Relaxed structures from a DFT study of these cases:
- solid Al(C8H19N2)Cl2 (C8H19N2 has SMILES CN(C)CC[N-]C(C)(C)C); molecular crystal, 2 formula units per primitive cell
- gaseous Al(C8H19N2)Cl2 (C8H19N2 has SMILES CN(C)CC[N-]C(C)(C)C); 2 formula units per primitive cell

They can include metastable forms, forms that only their symmetry keeps from distorting, and reference structures, such as a clean host or a free molecule. Many lattices were held, and may come from another functional.

The crystal (Al(C8H19N2)Cl2), relaxed in rev-vdW-DF2 with the lattice free:
{"group": "P2_1", "cell": {"a": 7.12, "b": 9.136, "c": 9.966, "beta": 107.99}, "sites": [["Al", "2a", 0.0898, 0.4172, 0.1639], ["C", "2a", 0.1241, 0.1135, 0.739], ["C", "2a", 0.214, 0.7869, 0.4265], ["C", "2a", 0.234, 0.5356, 0.5331], ["C", "2a", 0.2355, 0.6227, 0.4005], ["C", "2a", 0.2557, 0.0596, 0.8824], ["C", "2a", 0.275, 0.8019, 0.8168], ["C", "2a", 0.2916, 0.8633, 0.0575], ["C", "2a", 0.4336, 0.5984, 0.3732], ["Cl", "2a", 0.1906, 0.4472, 0.9816], ["Cl", "2a", 0.2128, 0.2114, 0.2585], ["H", "2a", 0.0831, 0.8094, 0.46], ["H", "2a", 0.0932, 0.5504, 0.5561], ["H", "2a", 0.1434, 0.2338, 0.738], ["H", "2a", 0.1762, 0.0692, 0.6527], ["H", "2a", 0.2, 0.851, 0.3302], ["H", "2a", 0.2073, 0.8303, 0.7052], ["H", "2a", 0.2281, 0.1264, 0.9665], ["H", "2a", 0.2323, 0.6898, 0.8342], ["H", "2a", 0.2388, 0.7539, 0.0747], ["H", "2a", 0.246, 0.9431, 0.1238], ["H", "2a", 0.2544, 0.4178, 0.5174], ["H", "2a", 0.3452, 0.8259, 0.5099], ["H", "2a", 0.3544, 0.572, 0.6265], ["H", "2a", 0.4143, 0.065, 0.8925], ["H", "2a", 0.437, 0.8099, 0.8446], ["H", "2a", 0.4419, 0.1248, 0.5325], ["H", "2a", 0.4445, 0.6676, 0.2854], ["H", "2a", 0.4505, 0.4827, 0.3463], ["H", "2a", 0.4541, 0.8629, 0.0849], ["N", "2a", 0.0788, 0.5718, 0.2746], ["N", "2a", 0.2029, 0.9043, 0.9067]]}

A free molecule (1 Al, 8 C, 2 Cl, 19 H and 2 N atoms), relaxed in rev-vdW-DF2:
32
pbc="F F F"
H 2.996 -0.252 0.982
H 2.893 -1.471 2.287
H 2.058 0.082 2.465
H 0.692 -2.888 -0.399
H 2.203 -1.97 -0.701
H 2.137 -3.169 0.608
H -0.161 -1.197 2.859
H 0.697 -2.739 2.663
H -0.721 -2.375 1.637
H 0.427 1.238 1.764
H -1.173 0.512 1.536
H -0.173 2.719 -2.531
H -1.849 3.176 -2.046
H -1.57 1.871 -3.25
H -2.899 0.373 -1.917
H -3.157 1.639 -0.661
H -2.466 0.035 -0.223
H -1.25 2.674 0.411
H 0.381 2.423 -0.298
Cl -0.902 -1.677 -2.643
Cl 1.779 0.609 -2.692
N 0.367 -0.294 0.272
C 2.331 -0.699 1.738
C 1.553 -2.398 0.083
C 0.171 -1.94 2.117
C -0.244 0.805 0.996
C 1.09 -1.308 1.056
C -1.185 2.343 -2.336
C -2.504 0.815 -0.995
C -0.554 1.922 -0.002
N -1.134 1.333 -1.253
Al 0.165 -0.193 -1.526
